Relaxed crystal structures

TaNb2SnH (Ama2), relaxed in r2SCAN:
{"group": "Ama2", "cell": {"a": 5.333, "b": 7.622, "c": 7.568}, "sites": [["Ta", "4b", 0.25, 0.1162, 0], ["Nb", "4a", 0, 0, 0.3599], ["Nb", "4b", 0.25, 0.3717, 0.2498], ["Sn", "4b", 0.25, 0.2458, 0.6205], ["H", "4b", 0.25, 0.3698, 0.9939]]}

Nb3SnH (Ama2), relaxed in r2SCAN:
{"group": "Ama2", "cell": {"a": 5.352, "b": 7.611, "c": 7.58}, "sites": [["Nb", "4b", 0.25, 0.1179, 0], ["Nb", "4a", 0, 0, 0.363], ["Nb", "4b", 0.25, 0.3723, 0.2515], ["Sn", "4b", 0.25, 0.2474, 0.6218], ["H", "4b", 0.25, 0.3729, 0.9963]]}

HfNbH3 (R3m), relaxed in r2SCAN:
{"group": "R3m", "cell": {"a": 3.361, "c": 14.769}, "sites": [["Hf", "3a", 0, 0, 0], ["Nb", "3a", 0, 0, 0.5034], ["H", "3a", 0, 0, 0.1378], ["H", "3a", 0, 0, 0.3742], ["H", "3a", 0, 0, 0.6306]]}

HfNb2BiH (Ama2), relaxed in r2SCAN:
{"group": "Ama2", "cell": {"a": 5.485, "b": 7.822, "c": 7.748}, "sites": [["Hf", "4b", 0.25, 0.1186, 0], ["Nb", "4a", 0, 0, 0.364], ["Nb", "4b", 0.25, 0.3696, 0.2503], ["Bi", "4b", 0.25, 0.2486, 0.6236], ["H", "4b", 0.25, 0.377, 0.998]]}

Nb2HTe4 (R3m), relaxed in PBE:
{"group": "R3m", "cell": {"a": 3.641, "c": 45.431}, "sites": [["Nb", "3a", 0, 0, 0], ["Nb", "3a", 0, 0, 0.5035], ["Te", "3a", 0, 0, 0.2907], ["Te", "3a", 0, 0, 0.3759], ["Te", "3a", 0, 0, 0.7958], ["Te", "3a", 0, 0, 0.8777], ["H", "3a", 0, 0, 0.6665]]}

Nb2HTe4 (R3m), relaxed in r2SCAN:
{"group": "R3m", "cell": {"a": 3.658, "c": 45.063}, "sites": [["Nb", "3a", 0, 0, 0], ["Nb", "3a", 0, 0, 0.501], ["Te", "3a", 0, 0, 0.2908], ["Te", "3a", 0, 0, 0.3758], ["Te", "3a", 0, 0, 0.7933], ["Te", "3a", 0, 0, 0.8753], ["H", "3a", 0, 0, 0.6666]]}

NbSbHTe (R3m), relaxed in PBE:
{"group": "R3m", "cell": {"a": 3.462, "c": 24.715}, "sites": [["Nb", "3a", 0, 0, 0], ["Te", "3a", 0, 0, 0.2527], ["Sb", "3a", 0, 0, 0.4236], ["H", "3a", 0, 0, 0.6715]]}

BiNbHTe (R3m), relaxed in PBE:
{"group": "R3m", "cell": {"a": 3.507, "c": 24.843}, "sites": [["Nb", "3a", 0, 0, 0], ["Te", "3a", 0, 0, 0.2547], ["Bi", "3a", 0, 0, 0.4278], ["H", "3a", 0, 0, 0.6732]]}

Nb2WHTe6 (Cm), relaxed in r2SCAN:
{"group": "Cm", "cell": {"a": 18.918, "b": 3.633, "c": 7.709, "beta": 106.06}, "sites": [["W", "2a", 0, 0, 0], ["Nb", "2a", 0.6758, 0, 0.0002], ["Nb", "2a", 0.3354, 0, -0.0001], ["H", "2a", 0.7828, 0, -0.0005], ["Te", "2a", 0.5844, 0, 0.2357], ["Te", "2a", 0.5313, 0, 0.7642], ["Te", "2a", 0.2547, 0, 0.2598], ["Te", "2a", 0.1958, 0, 0.7399], ["Te", "2a", 0.9224, 0, 0.2508], ["Te", "2a", 0.8658, 0, 0.749]]}

BiNbHTe (R3m), relaxed in r2SCAN:
{"group": "R3m", "cell": {"a": 3.508, "c": 24.309}, "sites": [["Nb", "3a", 0, 0, 0], ["Te", "3a", 0, 0, 0.2534], ["Bi", "3a", 0, 0, 0.4292], ["H", "3a", 0, 0, 0.6732]]}

InNb2HTe4 (R3m), relaxed in PBE:
{"group": "R3m", "cell": {"a": 3.631, "c": 53.666}, "sites": [["Nb", "3a", 0, 0, 0], ["Nb", "3a", 0, 0, 0.1969], ["Te", "3a", 0, 0, 0.2972], ["Te", "3a", 0, 0, 0.3694], ["In", "3a", 0, 0, 0.4374], ["Te", "3a", 0, 0, 0.4959], ["Te", "3a", 0, 0, 0.5647], ["H", "3a", 0, 0, 0.6667]]}

Nb2BiH2Te (R3m), relaxed in PBE:
{"group": "R3m", "cell": {"a": 3.434, "c": 33.465}, "sites": [["Nb", "3a", 0, 0, 0], ["Nb", "3a", 0, 0, 0.7391], ["Te", "3a", 0, 0, 0.2749], ["Bi", "3a", 0, 0, 0.4731], ["H", "3a", 0, 0, 0.6809], ["H", "3a", 0, 0, 0.0592]]}

SnNbHTe (R3m), relaxed in r2SCAN:
{"group": "R3m", "cell": {"a": 3.388, "c": 24.641}, "sites": [["Nb", "3a", 0, 0, 0], ["Te", "3a", 0, 0, 0.2533], ["Sn", "3a", 0, 0, 0.4364], ["H", "3a", 0, 0, 0.6824]]}

Nb2SbH2Te3 (Pm), relaxed in r2SCAN:
{"group": "Pm", "cell": {"a": 6.24, "b": 3.487, "c": 8.074, "beta": 104.34}, "sites": [["Nb", "1a", 0, 0, 0], ["Nb", "1b", 0.5015, 0.5, 0.0035], ["H", "1a", 0.3335, 0, 0.01], ["H", "1b", 0.8412, 0.5, 0.0054], ["Sb", "1b", 0.2617, 0.5, 0.2739], ["Te", "1b", 0.0889, 0.5, 0.7514], ["Te", "1a", 0.7502, 0, 0.2541], ["Te", "1a", 0.5908, 0, 0.7517]]}

Nb2WHTe6 (Cm), relaxed in r2SCAN:
{"group": "Cm", "cell": {"a": 6.3, "b": 10.97, "c": 7.594, "beta": 106.1}, "sites": [["W", "2a", 0, 0, 0], ["Nb", "4b", -0.02, 0.3371, 0.0005], ["H", "2a", 0.3046, 0, -0.0003], ["Te", "2a", 0.7507, 0, 0.2489], ["Te", "2a", 0.584, 0, 0.7508], ["Te", "4b", 0.2296, 0.1685, 0.2527], ["Te", "4b", 0.061, 0.1687, 0.748]]}
